Relaxed structures from a DFT study of these cases:
- tricarbonyl(cycloheptatriene)molybdenum adsorbed on TiN(111), with a full layer of O in the places of the next N, and H on one O in three
- the reaction O-H* + Mo(cht)(CO)3 → O-Mo(CO)3(cht·H)* (Mo(cht)(CO)3 = tricarbonyl(cycloheptatriene)molybdenum) on TiN(111), with a full layer of O in the places of the next N, and H on one O in three
- the reaction Mo(cht)(CO)3 → Mo(cht)(CO)2* + CO (Mo(cht)(CO)3 = tricarbonyl(cycloheptatriene)molybdenum) on TiN(111), with a full layer of O in the places of the next N, and H on one O in three

They can include metastable forms and reference structures, such as a clean host or a free molecule. Learned potentials proposed many of the starting structures, and made any amorphous part.

A slab (C9H12MoN36O26Ti48), relaxed in r2SCAN+rVV10 with the first 48 atoms held:
132
Lattice="10.3475 0 0 -5.1737 8.9612 0 0 0 32.5" pbc="T T F"
O 1.725 0 6
O 6.898 0 6
O -0.862 1.494 6
O 4.312 1.494 6
O 1.725 2.987 6
O 6.898 2.987 6
O -0.862 4.481 6
O 4.312 4.481 6
O -3.449 5.974 6
O 1.725 5.974 6
O -0.862 7.468 6
O 4.312 7.468 6
Ti 3.449 0 6.95
Ti 8.623 0 6.95
Ti 0.862 1.494 6.95
Ti 6.036 1.494 6.95
Ti -1.725 2.987 6.95
Ti 3.449 2.987 6.95
Ti 0.862 4.481 6.95
Ti 6.036 4.481 6.95
Ti -1.725 5.974 6.95
Ti 3.449 5.974 6.95
Ti -4.312 7.468 6.95
Ti 0.862 7.468 6.95
N 0 0 8.17
N 5.174 0 8.17
N 2.587 1.494 8.17
N 7.761 1.494 8.17
N 0 2.987 8.17
N 5.174 2.987 8.17
N -2.587 4.481 8.17
N 2.587 4.481 8.17
N 0 5.974 8.17
N 5.174 5.974 8.17
N -2.587 7.468 8.17
N 2.587 7.468 8.17
Ti 1.725 0 9.389
Ti 6.898 0 9.389
Ti -0.862 1.494 9.389
Ti 4.312 1.494 9.389
Ti 1.725 2.987 9.389
Ti 6.898 2.987 9.389
Ti -0.862 4.481 9.389
Ti 4.312 4.481 9.389
Ti -3.449 5.974 9.389
Ti 1.725 5.974 9.389
Ti -0.862 7.468 9.389
Ti 4.312 7.468 9.389
N 0.861 1.498 10.612
N 6.034 1.497 10.612
N -1.72 2.988 10.613
N 3.454 2.985 10.613
N 0.86 4.477 10.61
N 6.033 4.475 10.613
N -1.728 5.979 10.613
N 3.447 5.975 10.613
N -4.307 7.465 10.612
N 0.865 7.469 10.612
N -1.728 8.958 10.613
N 3.449 8.958 10.612
Ti 0.008 0.001 11.835
Ti 5.17 0.001 11.835
Ti 2.584 1.491 11.832
Ti 7.757 1.493 11.829
Ti 2.586 4.473 11.835
Ti 7.76 4.48 11.836
Ti -0.001 5.971 11.826
Ti 5.173 5.973 11.833
Ti 2.587 7.468 11.842
Ti 0.004 2.987 11.852
Ti 5.171 2.986 11.856
Ti -2.587 7.473 11.854
N -0.86 1.504 13.063
N 4.315 1.502 13.068
N 1.712 2.985 13.064
N 6.888 2.986 13.072
N -0.858 4.47 13.067
N 4.32 4.471 13.069
N -3.445 5.978 13.071
N 1.731 5.986 13.063
N -0.877 7.467 13.066
N 4.298 7.462 13.062
N 1.73 8.949 13.063
N -3.441 8.951 13.068
Ti 3.476 0.068 14.248
Ti 8.663 0.062 14.239
Ti 0.901 1.436 14.235
Ti 3.378 2.986 14.238
Ti 0.897 4.551 14.242
Ti 0.779 7.471 14.247
Ti 5.959 7.461 14.241
Ti 6.082 1.426 14.254
Ti 8.546 2.986 14.259
Ti 6.075 4.542 14.272
Ti -1.684 5.907 14.253
Ti 3.487 5.898 14.258
O 5.171 8.946 15.242
O -0.003 8.957 15.24
O 7.772 1.485 15.26
O -2.582 4.48 15.267
O 2.573 4.482 15.251
O 0.002 5.974 15.262
O 5.172 5.976 15.263
O 2.571 1.504 15.394
O 0.014 2.993 15.365
O 5.175 2.972 15.356
O -2.585 7.472 15.382
O 2.583 7.468 15.378
H 4.986 2.854 16.307
H 0.141 2.99 16.327
H 2.555 7.476 16.343
H -2.568 7.55 16.344
H -0.393 0.924 17.125
Mo 2.78 1.655 17.706
H -4.29 8.034 17.691
C 4.613 1.101 17.794
C 3.483 3.486 17.82
C 0.288 1.103 17.948
O 5.714 0.768 17.993
H -0.51 3.03 18.104
O 3.865 4.553 18.072
C -4.035 8.943 18.226
C 0.25 2.355 18.498
C -2.968 8.877 19.137
H -2.452 7.924 19.202
C 2.366 2.331 19.821
C 0.935 2.808 19.751
H 0.94 3.9 19.77
C 2.786 0.985 19.868
H 3.039 3.017 20.326
H 3.724 0.758 20.365
H 0.362 2.486 20.633

A slab (C10H12MoN36O27Ti48), relaxed in r2SCAN+rVV10 with the first 48 atoms held:
134
Lattice="10.3475 0 0 -5.1737 8.9612 0 0 0 32.5" pbc="T T F"
O 1.725 0 6
O 6.898 0 6
O -0.862 1.494 6
O 4.311 1.494 6
O 1.725 2.987 6
O 6.898 2.987 6
O -0.862 4.481 6
O 4.311 4.481 6
O -3.449 5.974 6
O 1.725 5.974 6
O -0.862 7.468 6
O 4.312 7.468 6
Ti 3.449 0 6.95
Ti 8.623 0 6.95
Ti 0.862 1.494 6.95
Ti 6.036 1.494 6.95
Ti -1.725 2.987 6.95
Ti 3.449 2.987 6.95
Ti 0.862 4.481 6.95
Ti 6.036 4.481 6.95
Ti -1.725 5.974 6.95
Ti 3.449 5.974 6.95
Ti -4.311 7.468 6.95
Ti 0.862 7.468 6.95
N 0 0 8.17
N 5.174 0 8.17
N 2.587 1.494 8.17
N 7.761 1.494 8.17
N 0 2.987 8.17
N 5.174 2.987 8.17
N -2.587 4.481 8.17
N 2.587 4.481 8.17
N 0 5.974 8.17
N 5.174 5.974 8.17
N -2.587 7.468 8.17
N 2.587 7.468 8.17
Ti 1.725 0 9.389
Ti 6.898 0 9.389
Ti -0.862 1.494 9.389
Ti 4.311 1.494 9.389
Ti 1.725 2.987 9.389
Ti 6.898 2.987 9.389
Ti -0.862 4.481 9.389
Ti 4.311 4.481 9.389
Ti -3.449 5.974 9.389
Ti 1.725 5.974 9.389
Ti -0.862 7.468 9.389
Ti 4.312 7.468 9.389
N 0.861 1.497 10.613
N 6.034 1.496 10.612
N -1.721 2.986 10.612
N 3.453 2.985 10.612
N 0.859 4.476 10.612
N 6.033 4.476 10.611
N -1.728 5.977 10.612
N 3.447 5.977 10.611
N -4.307 7.468 10.612
N 0.866 7.467 10.611
N -1.727 8.957 10.613
N 3.448 8.958 10.612
Ti 2.585 1.491 11.837
Ti 7.76 1.492 11.834
Ti 2.586 4.478 11.829
Ti 7.759 4.478 11.833
Ti -0.003 5.975 11.83
Ti 5.173 5.974 11.83
Ti 2.588 7.468 11.849
Ti -5.173 8.96 11.834
Ti 0 8.959 11.834
Ti -0.001 2.986 11.852
Ti 5.173 2.986 11.851
Ti -2.586 7.468 11.852
N -0.856 1.503 13.068
N 4.315 1.502 13.067
N 1.712 2.984 13.068
N 6.887 2.987 13.066
N -0.858 4.468 13.066
N 4.318 4.466 13.064
N -3.444 5.983 13.067
N 1.729 5.982 13.062
N -0.877 7.467 13.067
N 4.299 7.465 13.063
N 1.728 8.95 13.064
N -3.445 8.951 13.072
Ti 8.659 0.065 14.238
Ti 6.072 1.43 14.243
Ti 0.901 4.545 14.249
Ti -1.683 5.9 14.249
Ti 3.491 5.899 14.242
Ti 0.78 7.463 14.243
Ti 5.952 7.466 14.247
Ti 3.49 0.07 14.252
Ti 0.899 1.425 14.26
Ti 3.369 2.985 14.254
Ti 8.544 2.983 14.255
Ti 6.076 4.546 14.25
O 2.587 1.49 15.272
O 7.76 1.486 15.275
O 2.586 4.481 15.263
O 7.759 4.478 15.269
O 0 5.973 15.267
O 5.171 5.972 15.266
O 0.004 8.958 15.277
O 5.167 8.957 15.28
O 0 2.993 15.37
O 5.17 2.99 15.37
O 2.588 7.45 15.363
O -2.589 7.462 15.381
H -0.016 3.074 16.338
H 5.177 3.055 16.337
H -2.595 7.437 16.343
H 2.585 7.418 16.328
H 6.723 0.284 17.037
H 9.073 0.058 17.377
C 1.875 8.9 18.01
O 5.58 3.334 18.192
O -0.368 3.373 18.158
C 3.24 8.8 18.215
H -0.151 8.476 18.461
C -1.185 2.723 18.67
C 6.424 2.75 18.729
C 0.824 8.307 18.917
H 0.951 7.222 19.017
H 4.976 8.519 19.441
C 3.896 8.607 19.477
Mo 7.812 1.643 19.57
C 6.049 0.024 20.262
H 5.12 0.391 20.68
C 3.331 8.676 20.759
C 8.007 2.943 21.05
C 1.963 8.944 21.107
H 4.029 8.635 21.586
O 8.155 3.726 21.884
H 6.98 0.288 22.137
